Relaxed crystal structures

Ni2SnSe3 (P-3m1), relaxed in r2SCAN+rVV10:
{"group": "P-3m1", "cell": {"a": 7.159, "c": 5.106}, "sites": [["Ni", "1a", 0, 0, 0], ["Ni", "3e", 0.5, 0, 0], ["Sn", "2d", "1/3", "2/3", 0.3422], ["Se", "6i", 0.1745, 0.8255, 0.7628]]}

Ni2SnSe3 (P-3m1), relaxed in LDA:
{"group": "P-3m1", "cell": {"a": 7.012, "c": 5.002}, "sites": [["Ni", "1a", 0, 0, 0], ["Ni", "3e", 0.5, 0, 0], ["Sn", "2d", "1/3", "2/3", 0.3291], ["Se", "6i", 0.1704, 0.8296, 0.7622]]}

NaSn2Se3 (Immm), relaxed in r2SCAN+rVV10:
{"group": "Immm", "cell": {"a": 4.122, "b": 5.776, "c": 12.614}, "sites": [["Na", "2a", 0, 0, 0], ["Sn", "4i", 0, 0, 0.3353], ["Se", "2d", 0.5, 0, 0.5], ["Se", "4j", 0.5, 0, 0.1736]]}

NaSn2Se3 (C2/m), relaxed in r2SCAN+rVV10:
{"group": "C2/m", "cell": {"a": 7.196, "b": 12.393, "c": 7.195, "beta": 109.46}, "sites": [["Na", "4g", 0, 0.165, 0], ["Sn", "2b", 0, 0.5, 0], ["Sn", "2c", 0, 0, 0.5], ["Sn", "4h", 0, 0.669, 0.5], ["Se", "4i", 0.2642, 0, 0.2591], ["Se", "8j", 0.2393, 0.3406, 0.2402]]}

Ho3SnSe2 (Immm), relaxed in r2SCAN+rVV10:
{"group": "Immm", "cell": {"a": 4.15, "b": 5.86, "c": 12.399}, "sites": [["Ho", "2a", 0, 0, 0], ["Ho", "4i", 0, 0, 0.3294], ["Sn", "2d", 0.5, 0, 0.5], ["Se", "4j", 0.5, 0, 0.1657]]}

Ho3SnSe2 (P-3m1), relaxed in r2SCAN+rVV10:
{"group": "P-3m1", "cell": {"a": 4.152, "c": 10.1}, "sites": [["Sn", "1a", 0, 0, 0], ["Ho", "2d", "1/3", "2/3", 0.1729], ["Ho", "1b", 0, 0, 0.5], ["Se", "2d", "1/3", "2/3", 0.6583]]}

Ho3SnSe2 (C2/m), no spin, relaxed in r2SCAN+rVV10:
{"group": "C2/m", "cell": {"a": 7.182, "b": 12.453, "c": 7.16, "beta": 109.48}, "sites": [["Sn", "4g", 0, 0.1671, 0], ["Se", "2b", 0, 0.5, 0], ["Se", "2c", 0, 0, 0.5], ["Se", "4h", 0, 0.6667, 0.5], ["Ho", "4i", 0.2529, 0, 0.252], ["Ho", "8j", 0.2495, 0.3347, 0.2527]]}

Ho3GeSe2 (Immm), no spin, relaxed in r2SCAN+rVV10:
{"group": "Immm", "cell": {"a": 4.066, "b": 5.712, "c": 12.206}, "sites": [["Ho", "2a", 0, 0, 0], ["Ho", "4i", 0, 0, 0.3416], ["Ge", "2d", 0.5, 0, 0.5], ["Se", "4j", 0.5, 0, 0.1689]]}
